Relaxed point defects in MgZrO3 (R-3)

Each is one defect in a periodic cell, named by the atoms that it adds and removes. Nearby atoms may have rearranged, and its site needn't be the most stable one. Unless it was free, the lattice is the bulk crystal's, which may come from another functional.

Zr in place of one O atom (Mg16O47Zr17, charge +2, atomic moments summing to 1.4 μB), loosely relaxed in r2SCAN:
80
Lattice="-5.3354 -9.2412 0 -10.6708 0 0 -5.3354 -3.0804 -9.415" pbc="T T T"
Mg -15.999 -9.205 -9.112
Mg -10.681 -9.236 -9.122
Mg -8.036 -4.617 -9.097
O -17.886 -9.41 -8.261
O -15.124 -4.723 -8.265
O -12.521 -3.015 -8.28
O -9.598 -10.786 -8.246
O -14.926 -10.701 -8.218
O -12.532 -9.388 -8.214
O -15.183 -7.483 -8.209
O -9.886 -7.509 -8.221
O -6.932 -6.186 -8.193
O -12.348 -6.063 -8.235
O -9.927 -4.741 -8.212
O -7.331 -2.9 -8.216
Zr -5.423 -3.018 -7.521
Zr -8.03 -7.767 -7.411
Zr -13.327 -7.722 -7.437
Zr -10.588 -2.978 -7.433
Zr -13.422 -4.446 -6.985
Zr -18.697 -10.749 -6.7
Zr -13.318 -10.748 -6.689
Zr -16.113 -6.211 -6.692
Zr -10.603 -6.148 -6.71
O -16.809 -10.949 -5.926
O -11.441 -10.942 -5.942
O -14.126 -9.033 -5.921
O -8.834 -9.046 -5.887
O -17.103 -7.731 -5.894
O -11.767 -7.619 -5.918
O -8.786 -6.307 -5.909
O -14.151 -6.186 -5.898
O -11.533 -4.484 -5.874
O -6.113 -4.458 -5.949
O -9.091 -3.048 -5.919
Mg -16.02 -9.253 -5.017
Mg -10.668 -9.215 -5.025
Mg -7.997 -4.615 -5.027
Mg -13.297 -4.631 -4.454
Mg -13.337 -7.689 -4.39
Mg -8.012 -7.706 -4.383
Mg -10.685 -3.074 -4.393
Mg -5.332 -3.098 -4.428
O -12.247 -9.253 -3.618
O -15.231 -7.814 -3.554
O -9.62 -4.66 -3.561
O -7.222 -3.248 -3.616
O -9.879 -1.356 -3.598
O -4.48 -1.391 -3.568
O -6.937 -9.275 -3.513
O -9.897 -7.834 -3.518
O -7.169 -5.989 -3.532
O -4.263 -4.558 -3.352
O -12.582 -6.057 -3.342
O -12.459 -3.26 -3.32
Zr -8.002 -1.541 -2.908
Zr -10.666 -6.157 -2.676
Zr -5.328 -6.157 -2.683
Zr -2.671 -1.539 -2.674
Zr -16.004 -9.237 -2.029
Zr -10.673 -9.237 -2.042
Zr -7.999 -4.62 -2.045
Zr -13.338 -4.615 -1.74
O -14.098 -9.385 -1.315
O -8.838 -2.911 -1.328
O -6.399 -1.589 -1.342
O -8.838 -9.404 -1.2
O -11.435 -7.587 -1.163
O -6.12 -7.56 -1.19
O -9.064 -6.123 -1.195
O -6.184 -4.773 -1.159
O -14.44 -6.161 -1.112
O -11.447 -4.792 -1.103
O -3.458 -2.894 -1.094
O -11.719 -1.475 -1.127
Mg -13.335 -7.709 -0.321
Mg -8.016 -7.696 -0.326
Mg -10.65 -3.066 -0.321
Mg -5.354 -3.058 -0.326
Mg -7.975 -1.572 -0.143

Zr in place of one O atom (Mg16O47Zr17, charge +4), loosely relaxed in r2SCAN:
80
Lattice="-5.3354 -9.2412 0 -10.6708 0 0 -5.3354 -3.0804 -9.415" pbc="T T T"
Mg -10.663 -9.251 -9.118
Mg -15.986 -9.205 -9.105
Mg -8.041 -4.601 -9.106
O -12.403 -6.04 -8.257
O -9.579 -10.821 -8.202
O -14.909 -10.691 -8.192
O -17.898 -9.449 -8.197
O -12.499 -9.447 -8.206
O -15.158 -7.468 -8.18
O -9.902 -7.486 -8.187
O -6.885 -6.139 -8.178
O -15.039 -4.708 -8.223
O -9.953 -4.743 -8.181
O -12.573 -3.086 -8.233
O -7.311 -2.909 -8.196
Zr -13.292 -7.81 -7.463
Zr -7.995 -7.707 -7.461
Zr -10.598 -2.959 -7.457
Zr -5.447 -3.032 -7.494
Zr -13.334 -4.608 -7.063
Zr -13.329 -10.779 -6.655
Zr -18.731 -10.658 -6.663
Zr -16.089 -6.23 -6.667
Zr -10.542 -6.168 -6.676
O -11.418 -10.967 -5.95
O -16.873 -10.993 -5.928
O -14.119 -9.019 -5.945
O -8.852 -9.005 -5.923
O -17.11 -7.747 -5.923
O -11.773 -7.609 -5.944
O -8.731 -6.302 -5.923
O -14.11 -6.096 -5.872
O -11.648 -4.513 -5.885
O -6.048 -4.447 -5.939
O -9.135 -3.075 -5.936
Mg -16.031 -9.253 -5.019
Mg -10.682 -9.203 -5.023
Mg -7.98 -4.616 -5.016
Mg -13.308 -4.648 -4.454
Mg -13.332 -7.686 -4.366
Mg -8.007 -7.693 -4.371
Mg -10.689 -3.07 -4.367
Mg -5.359 -3.093 -4.364
O -12.241 -9.256 -3.645
O -15.247 -7.787 -3.584
O -9.641 -4.678 -3.578
O -7.247 -3.242 -3.641
O -4.455 -1.39 -3.604
O -9.879 -1.341 -3.639
O -6.944 -9.277 -3.53
O -9.907 -7.824 -3.529
O -7.166 -5.977 -3.532
O -4.27 -4.549 -3.361
O -12.584 -6.057 -3.331
O -12.477 -3.259 -3.341
Zr -8.013 -1.529 -2.941
Zr -10.669 -6.158 -2.656
Zr -5.335 -6.149 -2.669
Zr -2.666 -1.537 -2.664
Zr -16.011 -9.227 -2.05
Zr -10.672 -9.236 -2.054
Zr -8.008 -4.611 -2.048
Zr -13.341 -4.612 -1.754
O -14.098 -9.354 -1.355
O -8.865 -2.896 -1.358
O -6.399 -1.592 -1.366
O -8.845 -9.407 -1.188
O -6.107 -7.56 -1.185
O -9.066 -6.108 -1.177
O -11.426 -7.609 -1.126
O -14.439 -6.141 -1.08
O -11.471 -4.801 -1.064
O -6.203 -4.767 -1.138
O -3.446 -2.898 -1.07
O -11.708 -1.462 -1.123
Mg -13.346 -7.71 -0.335
Mg -8.006 -7.695 -0.338
Mg -10.658 -3.071 -0.34
Mg -5.35 -3.054 -0.345
Mg -8.004 -1.536 -0.235

Zr in place of one O atom (Mg16O47Zr17, charge +6), loosely relaxed in r2SCAN:
80
Lattice="-5.3354 -9.2412 0 -10.6708 0 0 -5.3354 -3.0804 -9.415" pbc="T T T"
Mg -8.088 -4.587 -9.154
Mg -15.947 -9.176 -9.1
Mg -10.665 -9.244 -9.104
O -12.485 -9.491 -8.176
O -17.879 -9.336 -8.229
O -15.134 -7.433 -8.158
O -9.919 -7.449 -8.156
O -12.413 -6.031 -8.24
O -14.995 -4.663 -8.227
O -9.994 -4.749 -8.164
O -7.404 -2.924 -8.212
O -9.569 -10.885 -8.149
O -14.918 -10.667 -8.144
O -6.839 -6.009 -8.134
O -12.627 -3.054 -8.138
Zr -5.57 -3.065 -7.594
Zr -7.992 -7.55 -7.484
Zr -13.275 -7.869 -7.439
Zr -10.594 -2.955 -7.445
Zr -13.281 -4.718 -7.123
Zr -18.647 -10.488 -6.842
Zr -13.351 -10.783 -6.602
Zr -16.037 -6.241 -6.649
Zr -10.536 -6.165 -6.623
O -11.405 -11.012 -6.007
O -8.837 -8.955 -5.981
O -16.918 -10.997 -5.932
O -14.127 -9.011 -5.931
O -17.114 -7.732 -5.947
O -11.774 -7.613 -5.942
O -8.699 -6.26 -5.925
O -5.771 -4.353 -5.938
O -9.16 -3.095 -5.923
O -14.073 -6.091 -5.848
O -11.699 -4.511 -5.846
Mg -10.655 -9.231 -5.05
Mg -16.056 -9.249 -5.013
Mg -8.037 -4.612 -4.955
Mg -8.001 -7.687 -4.368
Mg -13.215 -4.853 -4.42
Mg -10.713 -3.082 -4.35
Mg -13.335 -7.759 -4.328
Mg -5.417 -3.111 -4.266
O -12.227 -9.321 -3.683
O -4.438 -1.432 -3.662
O -9.898 -1.344 -3.658
O -15.269 -7.779 -3.591
O -9.663 -4.695 -3.566
O -7.281 -3.255 -3.643
O -6.954 -9.274 -3.543
O -9.906 -7.84 -3.544
O -7.161 -5.956 -3.533
O -4.237 -4.581 -3.407
O -12.523 -3.309 -3.393
O -12.579 -6.179 -3.242
Zr -8.046 -1.54 -2.941
Zr -5.336 -6.143 -2.658
Zr -2.66 -1.552 -2.702
Zr -10.646 -6.191 -2.625
Zr -10.676 -9.264 -2.076
Zr -16.038 -9.217 -2.071
Zr -8.011 -4.606 -2.019
Zr -13.337 -4.607 -1.753
O -14.103 -9.32 -1.401
O -8.871 -2.883 -1.351
O -6.415 -1.594 -1.356
O -8.849 -9.429 -1.222
O -6.102 -7.568 -1.154
O -11.395 -7.652 -1.089
O -14.454 -6.119 -1.052
O -9.064 -6.11 -1.148
O -6.21 -4.757 -1.117
O -3.448 -2.907 -1.062
O -11.713 -1.462 -1.135
O -11.474 -4.79 -1.044
Mg -13.342 -7.692 -0.48
Mg -10.659 -3.054 -0.355
Mg -8.024 -7.705 -0.345
Mg -5.351 -3.043 -0.341
Mg -8.047 -1.472 -0.264

Zr in place of one O atom (Mg16O47Zr17, charge -2), loosely relaxed in r2SCAN:
80
Lattice="-5.3354 -9.2412 0 -10.6708 0 0 -5.3354 -3.0804 -9.415" pbc="T T T"
Mg -15.983 -9.24 -9.096
Mg -10.692 -9.209 -9.111
Mg -8.026 -4.594 -9.084
O -12.547 -2.945 -8.502
O -15.193 -4.708 -8.429
O -9.642 -10.694 -8.279
O -12.565 -9.371 -8.253
O -17.881 -9.326 -8.348
O -9.819 -7.532 -8.255
O -12.331 -6.159 -8.328
O -7.228 -2.906 -8.276
O -14.974 -10.782 -8.229
O -15.163 -7.501 -8.227
O -6.947 -6.169 -8.249
O -9.9 -4.761 -8.228
Zr -13.336 -7.733 -7.361
Zr -5.245 -3.014 -7.367
Zr -7.974 -7.726 -7.345
Zr -10.814 -3.108 -7.269
Zr -13.359 -4.465 -7.001
Zr -13.392 -10.869 -6.787
Zr -18.638 -10.817 -6.802
Zr -10.67 -6.117 -6.777
Zr -15.977 -6.03 -6.766
O -11.487 -10.935 -5.894
O -16.766 -10.831 -5.883
O -14.097 -9.124 -5.885
O -8.789 -9.082 -5.852
O -11.726 -7.666 -5.911
O -17.046 -7.617 -5.871
O -8.836 -6.31 -5.871
O -6.235 -4.446 -5.902
O -14.111 -6.315 -5.789
O -9.071 -3.067 -5.812
O -11.458 -4.546 -5.627
Mg -16.002 -9.18 -5.034
Mg -10.652 -9.237 -5.046
Mg -8.038 -4.64 -5.005
Mg -13.284 -4.651 -4.499
Mg -13.335 -7.694 -4.403
Mg -8.007 -7.697 -4.417
Mg -10.676 -3.072 -4.362
Mg -5.341 -3.105 -4.413
O -12.244 -9.218 -3.579
O -7.194 -3.265 -3.551
O -9.91 -1.361 -3.553
O -6.944 -9.242 -3.499
O -15.219 -7.844 -3.528
O -9.882 -7.844 -3.501
O -7.199 -5.994 -3.495
O -9.586 -4.622 -3.483
O -4.547 -1.382 -3.522
O -4.26 -4.569 -3.357
O -12.593 -6.057 -3.32
O -12.466 -3.279 -3.291
Zr -8.01 -1.534 -2.942
Zr -10.663 -6.153 -2.707
Zr -5.33 -6.166 -2.714
Zr -2.69 -1.542 -2.732
Zr -16.032 -9.242 -1.997
Zr -10.687 -9.231 -1.996
Zr -7.993 -4.614 -1.989
Zr -13.333 -4.606 -1.721
O -14.107 -9.365 -1.381
O -6.417 -1.595 -1.354
O -8.847 -2.893 -1.346
O -8.827 -9.402 -1.226
O -11.448 -7.536 -1.215
O -6.148 -7.54 -1.22
O -14.446 -6.18 -1.169
O -9.063 -6.147 -1.199
O -6.141 -4.774 -1.181
O -11.767 -1.515 -1.204
O -11.417 -4.775 -1.137
O -3.493 -2.878 -1.143
Mg -13.349 -7.693 -0.332
Mg -8.021 -7.714 -0.294
Mg -5.353 -3.058 -0.297
Mg -10.672 -3.05 -0.31
Mg -8.018 -1.519 -0.154

Zr in place of one O atom (Mg16O47Zr17, charge -4), loosely relaxed in r2SCAN:
80
Lattice="-5.3354 -9.2412 0 -10.6708 0 0 -5.3354 -3.0804 -9.415" pbc="T T T"
Mg -16.006 -9.256 -9.07
Mg -10.703 -9.228 -9.108
Mg -8.006 -4.586 -9.087
O -12.318 -6.207 -8.516
O -15.164 -4.717 -8.472
O -12.545 -2.97 -8.463
O -15.025 -10.816 -8.251
O -9.64 -10.747 -8.284
O -12.564 -9.372 -8.264
O -17.903 -9.335 -8.308
O -9.786 -7.56 -8.307
O -6.948 -6.152 -8.27
O -9.861 -4.753 -8.269
O -7.26 -2.905 -8.281
O -15.217 -7.558 -8.245
Zr -7.964 -7.684 -7.323
Zr -13.376 -7.644 -7.292
Zr -10.8 -3.146 -7.264
Zr -5.287 -3.038 -7.306
Zr -13.291 -4.688 -7.076
Zr -18.723 -10.839 -6.775
Zr -13.344 -10.816 -6.807
Zr -10.737 -6.134 -6.847
Zr -15.876 -6.012 -6.806
O -16.843 -10.881 -5.85
O -11.702 -7.72 -5.894
O -17.033 -7.617 -5.864
O -8.825 -6.292 -5.872
O -6.195 -4.409 -5.876
O -14.151 -9.131 -5.849
O -8.775 -9.056 -5.831
O -9.069 -3.055 -5.829
O -11.615 -10.882 -5.711
O -14.128 -6.331 -5.629
O -11.43 -4.556 -5.595
Mg -16.028 -9.2 -5.05
Mg -10.638 -9.234 -5.029
Mg -8.024 -4.634 -5.029
Mg -13.298 -4.623 -4.549
Mg -13.331 -7.704 -4.38
Mg -8.002 -7.671 -4.429
Mg -10.669 -3.076 -4.368
Mg -5.339 -3.048 -4.426
O -9.921 -1.363 -3.554
O -12.235 -9.171 -3.528
O -6.942 -9.224 -3.482
O -15.217 -7.866 -3.494
O -9.868 -7.833 -3.476
O -7.202 -5.99 -3.485
O -9.572 -4.611 -3.473
O -7.183 -3.282 -3.526
O -4.545 -1.35 -3.488
O -4.255 -4.545 -3.359
O -12.589 -6.028 -3.318
O -12.476 -3.268 -3.314
Zr -7.997 -1.526 -3.004
Zr -5.325 -6.162 -2.744
Zr -10.658 -6.133 -2.717
Zr -2.677 -1.529 -2.734
Zr -16.01 -9.238 -1.977
Zr -10.684 -9.211 -1.969
Zr -7.983 -4.596 -1.965
Zr -13.339 -4.611 -1.741
O -14.077 -9.353 -1.389
O -8.866 -2.87 -1.393
O -6.409 -1.592 -1.383
O -8.812 -9.385 -1.232
O -11.459 -7.514 -1.208
O -6.147 -7.534 -1.233
O -14.436 -6.194 -1.183
O -9.068 -6.141 -1.211
O -11.429 -4.772 -1.15
O -6.109 -4.791 -1.22
O -3.482 -2.87 -1.167
O -11.762 -1.518 -1.213
Mg -13.341 -7.687 -0.299
Mg -8.029 -7.696 -0.272
Mg -10.676 -3.063 -0.305
Mg -5.332 -3.066 -0.333
Mg -8.016 -1.522 -0.191

Zr in place of one O atom (Mg16O47Zr17, charge +3, atomic moments summing to 0.7 μB), loosely relaxed in r2SCAN:
80
Lattice="-5.3354 -9.2412 0 -10.6708 0 0 -5.3354 -3.0804 -9.415" pbc="T T T"
Mg -15.994 -9.21 -9.109
Mg -10.675 -9.236 -9.125
Mg -8.034 -4.603 -9.112
O -9.595 -10.785 -8.234
O -14.915 -10.702 -8.202
O -17.907 -9.412 -8.234
O -12.514 -9.415 -8.206
O -15.18 -7.484 -8.203
O -9.893 -7.491 -8.215
O -12.369 -6.063 -8.227
O -6.908 -6.15 -8.193
O -15.1 -4.726 -8.22
O -9.93 -4.744 -8.211
O -12.539 -3.027 -8.232
O -7.306 -2.902 -8.213
Zr -5.428 -3.013 -7.509
Zr -13.317 -7.761 -7.447
Zr -8.014 -7.704 -7.446
Zr -10.589 -2.985 -7.444
Zr -13.39 -4.518 -7.004
Zr -13.321 -10.758 -6.673
Zr -18.717 -10.66 -6.693
Zr -16.095 -6.223 -6.684
Zr -10.591 -6.161 -6.7
O -16.867 -10.976 -5.923
O -11.42 -10.959 -5.945
O -14.128 -9.037 -5.929
O -8.856 -9.014 -5.922
O -17.113 -7.738 -5.913
O -11.77 -7.624 -5.925
O -8.764 -6.296 -5.924
O -14.138 -6.187 -5.906
O -11.561 -4.485 -5.906
O -6.044 -4.442 -5.93
O -9.106 -3.055 -5.923
Mg -16.03 -9.255 -5.016
Mg -10.681 -9.208 -5.02
Mg -7.985 -4.611 -5.021
Mg -13.301 -4.657 -4.456
Mg -13.337 -7.697 -4.382
Mg -8.009 -7.693 -4.38
Mg -10.684 -3.074 -4.38
Mg -5.351 -3.095 -4.38
O -12.246 -9.261 -3.623
O -15.239 -7.806 -3.566
O -9.63 -4.668 -3.566
O -7.238 -3.243 -3.62
O -9.882 -1.351 -3.611
O -4.465 -1.391 -3.59
O -6.943 -9.275 -3.526
O -9.901 -7.833 -3.526
O -7.168 -5.981 -3.538
O -4.266 -4.558 -3.361
O -12.58 -6.068 -3.341
O -12.467 -3.266 -3.336
Zr -8.012 -1.536 -2.905
Zr -10.665 -6.161 -2.667
Zr -5.333 -6.156 -2.68
Zr -2.663 -1.542 -2.675
Zr -16.009 -9.231 -2.037
Zr -10.669 -9.239 -2.045
Zr -8.004 -4.618 -2.043
Zr -13.34 -4.617 -1.754
O -14.105 -9.381 -1.313
O -8.846 -2.908 -1.327
O -6.397 -1.587 -1.343
O -8.836 -9.405 -1.199
O -6.118 -7.558 -1.191
O -9.065 -6.12 -1.188
O -6.192 -4.769 -1.153
O -11.431 -7.6 -1.143
O -14.441 -6.154 -1.106
O -11.459 -4.801 -1.088
O -3.448 -2.898 -1.091
O -11.712 -1.473 -1.131
Mg -13.345 -7.711 -0.329
Mg -8.012 -7.694 -0.33
Mg -10.653 -3.073 -0.331
Mg -5.347 -3.054 -0.334
Mg -7.978 -1.565 -0.158

Zr in place of one O atom (Mg16O47Zr17, charge +1, atomic moments summing to 0.7 μB), loosely relaxed in r2SCAN:
80
Lattice="-5.3354 -9.2412 0 -10.6708 0 0 -5.3354 -3.0804 -9.415" pbc="T T T"
Mg -16 -9.209 -9.115
Mg -10.69 -9.227 -9.129
Mg -8.029 -4.618 -9.096
O -9.622 -10.751 -8.265
O -17.879 -9.408 -8.292
O -12.329 -6.088 -8.27
O -15.147 -4.746 -8.258
O -12.503 -3.026 -8.294
O -14.917 -10.706 -8.23
O -12.538 -9.368 -8.219
O -15.186 -7.493 -8.219
O -9.873 -7.515 -8.241
O -6.955 -6.212 -8.197
O -9.925 -4.737 -8.23
O -7.309 -2.892 -8.237
Zr -5.381 -3.016 -7.503
Zr -8.042 -7.83 -7.388
Zr -13.336 -7.703 -7.42
Zr -10.591 -2.971 -7.412
Zr -13.42 -4.443 -6.979
Zr -18.718 -10.842 -6.701
Zr -13.3 -10.745 -6.712
Zr -16.132 -6.213 -6.708
Zr -10.609 -6.136 -6.736
O -16.785 -10.94 -5.933
O -11.44 -10.935 -5.929
O -8.85 -9.069 -5.874
O -14.12 -9.046 -5.91
O -17.105 -7.736 -5.883
O -11.772 -7.607 -5.912
O -8.8 -6.314 -5.904
O -14.185 -6.202 -5.891
O -11.487 -4.461 -5.876
O -6.111 -4.46 -5.939
O -9.06 -3.042 -5.917
Mg -16.019 -9.259 -5.021
Mg -10.672 -9.21 -5.019
Mg -7.997 -4.617 -5.03
Mg -13.343 -7.674 -4.393
Mg -8.019 -7.711 -4.389
Mg -13.316 -4.562 -4.446
Mg -10.679 -3.071 -4.398
Mg -5.314 -3.095 -4.431
O -12.254 -9.238 -3.606
O -9.613 -4.653 -3.558
O -7.214 -3.246 -3.607
O -9.88 -1.359 -3.586
O -6.936 -9.273 -3.509
O -15.227 -7.823 -3.547
O -9.899 -7.832 -3.512
O -7.171 -5.99 -3.535
O -4.508 -1.381 -3.537
O -12.589 -6.029 -3.358
O -4.266 -4.546 -3.319
O -12.424 -3.263 -3.273
Zr -7.999 -1.537 -2.904
Zr -5.324 -6.157 -2.692
Zr -10.675 -6.149 -2.688
Zr -2.677 -1.546 -2.693
Zr -16.009 -9.238 -2.02
Zr -10.672 -9.233 -2.028
Zr -8 -4.621 -2.044
Zr -13.337 -4.613 -1.72
O -14.104 -9.39 -1.301
O -8.836 -2.912 -1.324
O -6.406 -1.585 -1.341
O -8.831 -9.4 -1.21
O -11.445 -7.574 -1.177
O -6.13 -7.552 -1.203
O -9.063 -6.129 -1.207
O -6.181 -4.774 -1.169
O -14.441 -6.171 -1.128
O -11.434 -4.795 -1.111
O -3.464 -2.885 -1.104
O -11.722 -1.479 -1.129
Mg -13.338 -7.704 -0.305
Mg -8.014 -7.697 -0.327
Mg -10.653 -3.07 -0.316
Mg -5.355 -3.057 -0.327
Mg -7.97 -1.581 -0.122

Zr in place of one O atom (Mg16O47Zr17, charge +5, atomic moments summing to 0.4 μB), loosely relaxed in r2SCAN:
80
Lattice="-5.3354 -9.2412 0 -10.6708 0 0 -5.3354 -3.0804 -9.415" pbc="T T T"
Mg -15.97 -9.194 -9.1
Mg -10.664 -9.248 -9.114
Mg -8.061 -4.599 -9.131
O -9.58 -10.854 -8.192
O -14.902 -10.68 -8.172
O -12.491 -9.46 -8.187
O -17.895 -9.417 -8.197
O -15.147 -7.452 -8.166
O -9.912 -7.47 -8.171
O -6.865 -6.088 -8.16
O -12.41 -6.018 -8.234
O -15.023 -4.686 -8.218
O -9.967 -4.745 -8.175
O -12.588 -3.072 -8.215
O -7.341 -2.914 -8.212
Zr -7.995 -7.644 -7.472
Zr -10.593 -2.954 -7.457
Zr -5.513 -3.049 -7.535
Zr -13.281 -7.827 -7.449
Zr -13.31 -4.639 -7.089
Zr -18.706 -10.595 -6.741
Zr -16.067 -6.236 -6.656
Zr -10.537 -6.162 -6.651
Zr -13.34 -10.769 -6.63
O -11.401 -10.991 -5.976
O -16.892 -10.997 -5.938
O -14.122 -9.01 -5.937
O -8.841 -8.99 -5.948
O -17.112 -7.741 -5.933
O -11.772 -7.607 -5.94
O -8.714 -6.288 -5.925
O -14.094 -6.079 -5.859
O -11.668 -4.509 -5.865
O -5.957 -4.41 -5.932
O -9.139 -3.08 -5.936
Mg -16.047 -9.252 -5.018
Mg -10.668 -9.213 -5.032
Mg -7.993 -4.615 -4.997
Mg -8.002 -7.689 -4.367
Mg -13.253 -4.756 -4.438
Mg -10.698 -3.077 -4.363
Mg -13.332 -7.722 -4.344
Mg -5.4 -3.101 -4.308
O -12.235 -9.289 -3.664
O -9.891 -1.342 -3.65
O -15.258 -7.783 -3.588
O -9.648 -4.688 -3.576
O -7.269 -3.246 -3.64
O -4.448 -1.412 -3.631
O -6.949 -9.276 -3.537
O -9.904 -7.834 -3.535
O -7.162 -5.966 -3.532
O -4.253 -4.562 -3.394
O -12.498 -3.284 -3.369
O -12.579 -6.118 -3.287
Zr -8.034 -1.531 -2.938
Zr -5.334 -6.144 -2.666
Zr -2.663 -1.546 -2.684
Zr -10.655 -6.175 -2.64
Zr -10.674 -9.251 -2.062
Zr -16.027 -9.22 -2.059
Zr -8.009 -4.607 -2.036
Zr -13.338 -4.61 -1.754
O -14.102 -9.337 -1.378
O -8.869 -2.89 -1.351
O -6.406 -1.595 -1.363
O -8.847 -9.419 -1.203
O -6.108 -7.559 -1.175
O -9.065 -6.106 -1.162
O -11.41 -7.629 -1.108
O -14.445 -6.13 -1.068
O -6.206 -4.759 -1.129
O -3.447 -2.903 -1.071
O -11.711 -1.465 -1.131
O -11.475 -4.799 -1.049
Mg -13.345 -7.704 -0.393
Mg -8.015 -7.696 -0.344
Mg -10.66 -3.064 -0.344
Mg -5.349 -3.047 -0.343
Mg -8.024 -1.503 -0.249

Zr in place of one O atom (Mg16O47Zr17, charge -1, atomic moments summing to 0.7 μB), loosely relaxed in r2SCAN:
80
Lattice="-5.3354 -9.2412 0 -10.6708 0 0 -5.3354 -3.0804 -9.415" pbc="T T T"
Mg -15.996 -9.242 -9.096
Mg -10.686 -9.22 -9.125
Mg -8.018 -4.592 -9.09
O -15.167 -4.751 -8.378
O -12.522 -2.922 -8.43
O -9.637 -10.711 -8.28
O -12.546 -9.388 -8.253
O -17.901 -9.318 -8.314
O -9.853 -7.52 -8.26
O -12.36 -6.148 -8.329
O -7.221 -2.91 -8.265
O -14.947 -10.786 -8.238
O -15.18 -7.513 -8.222
O -6.951 -6.169 -8.239
O -9.902 -4.757 -8.227
Zr -13.345 -7.759 -7.395
Zr -8.015 -7.702 -7.358
Zr -5.247 -3.033 -7.375
Zr -10.721 -3.074 -7.308
Zr -13.342 -4.446 -7.004
Zr -13.336 -10.857 -6.775
Zr -18.664 -10.763 -6.788
Zr -10.706 -6.117 -6.768
Zr -16.02 -6.077 -6.74
O -16.791 -10.878 -5.901
O -11.46 -10.94 -5.891
O -14.105 -9.126 -5.908
O -8.816 -9.069 -5.87
O -11.748 -7.667 -5.916
O -17.069 -7.638 -5.874
O -14.113 -6.302 -5.863
O -8.847 -6.308 -5.883
O -6.217 -4.457 -5.9
O -9.054 -3.058 -5.835
O -11.447 -4.498 -5.647
Mg -16.01 -9.206 -5.037
Mg -10.664 -9.226 -5.03
Mg -8.036 -4.643 -5.007
Mg -13.276 -4.613 -4.493
Mg -13.334 -7.692 -4.411
Mg -8.014 -7.697 -4.406
Mg -10.667 -3.072 -4.354
Mg -5.342 -3.103 -4.398
O -12.247 -9.225 -3.581
O -7.203 -3.259 -3.557
O -9.898 -1.353 -3.567
O -6.943 -9.254 -3.507
O -15.22 -7.835 -3.547
O -9.888 -7.842 -3.498
O -7.198 -5.994 -3.501
O -9.591 -4.634 -3.493
O -4.537 -1.382 -3.518
O -4.254 -4.566 -3.363
O -12.588 -6.049 -3.344
O -12.454 -3.272 -3.282
Zr -8.006 -1.534 -2.924
Zr -10.668 -6.153 -2.696
Zr -5.33 -6.163 -2.716
Zr -2.685 -1.542 -2.716
Zr -16.024 -9.24 -2.007
Zr -10.684 -9.228 -1.997
Zr -7.998 -4.616 -1.999
Zr -13.336 -4.611 -1.728
O -14.108 -9.371 -1.346
O -8.85 -2.897 -1.344
O -6.42 -1.585 -1.336
O -8.825 -9.403 -1.222
O -11.453 -7.544 -1.2
O -6.142 -7.541 -1.231
O -14.448 -6.176 -1.167
O -9.065 -6.141 -1.196
O -6.15 -4.773 -1.187
O -11.75 -1.503 -1.186
O -11.43 -4.786 -1.128
O -3.481 -2.884 -1.132
Mg -13.351 -7.687 -0.322
Mg -8.012 -7.714 -0.31
Mg -10.668 -3.061 -0.31
Mg -5.354 -3.06 -0.315
Mg -8.021 -1.543 -0.135

Zr in place of one O atom (Mg16O47Zr17, charge -3, atomic moments summing to 0.7 μB), loosely relaxed in r2SCAN:
80
Lattice="-5.3354 -9.2412 0 -10.6708 0 0 -5.3354 -3.0804 -9.415" pbc="T T T"
Mg -16.005 -9.252 -9.075
Mg -10.704 -9.213 -9.113
Mg -8.007 -4.578 -9.089
O -12.299 -6.183 -8.462
O -15.181 -4.709 -8.455
O -12.545 -2.956 -8.425
O -9.644 -10.746 -8.326
O -12.574 -9.35 -8.266
O -17.905 -9.336 -8.303
O -9.795 -7.543 -8.291
O -6.957 -6.158 -8.274
O -9.872 -4.738 -8.255
O -7.248 -2.883 -8.277
O -14.998 -10.807 -8.247
O -15.222 -7.553 -8.233
Zr -5.277 -3.033 -7.351
Zr -7.957 -7.685 -7.335
Zr -13.377 -7.626 -7.299
Zr -10.763 -3.112 -7.287
Zr -13.333 -4.647 -7.028
Zr -18.753 -10.825 -6.777
Zr -13.351 -10.784 -6.803
Zr -10.725 -6.137 -6.823
Zr -15.902 -6.034 -6.796
O -16.836 -10.909 -5.873
O -11.71 -7.703 -5.889
O -17.044 -7.632 -5.868
O -8.835 -6.304 -5.879
O -6.2 -4.428 -5.899
O -11.56 -10.906 -5.805
O -14.142 -9.13 -5.845
O -8.792 -9.072 -5.848
O -9.06 -3.037 -5.836
O -14.139 -6.327 -5.625
O -11.431 -4.535 -5.63
Mg -16.035 -9.216 -5.049
Mg -10.653 -9.233 -5.036
Mg -8.026 -4.633 -5.034
Mg -13.287 -4.625 -4.52
Mg -13.337 -7.707 -4.368
Mg -8.003 -7.682 -4.424
Mg -10.667 -3.076 -4.37
Mg -5.344 -3.083 -4.426
O -12.238 -9.203 -3.547
O -6.942 -9.24 -3.493
O -15.224 -7.866 -3.499
O -9.874 -7.837 -3.486
O -7.198 -5.989 -3.494
O -9.575 -4.62 -3.482
O -7.191 -3.27 -3.54
O -9.914 -1.366 -3.55
O -4.532 -1.371 -3.522
O -12.584 -6.038 -3.313
O -4.25 -4.544 -3.349
O -12.454 -3.279 -3.29
Zr -8.005 -1.534 -2.964
Zr -5.32 -6.159 -2.741
Zr -10.658 -6.141 -2.707
Zr -2.674 -1.543 -2.73
Zr -16.015 -9.233 -1.985
Zr -10.679 -9.222 -1.993
Zr -7.983 -4.607 -1.977
Zr -13.337 -4.612 -1.728
O -14.084 -9.361 -1.374
O -8.852 -2.882 -1.365
O -6.41 -1.585 -1.366
O -8.813 -9.39 -1.236
O -11.45 -7.538 -1.202
O -6.149 -7.532 -1.239
O -14.439 -6.189 -1.181
O -9.068 -6.141 -1.21
O -6.118 -4.782 -1.214
O -3.48 -2.869 -1.156
O -11.758 -1.51 -1.204
O -11.428 -4.783 -1.138
Mg -13.34 -7.688 -0.303
Mg -8.019 -7.692 -0.29
Mg -10.676 -3.063 -0.308
Mg -5.333 -3.061 -0.33
Mg -8.012 -1.521 -0.159
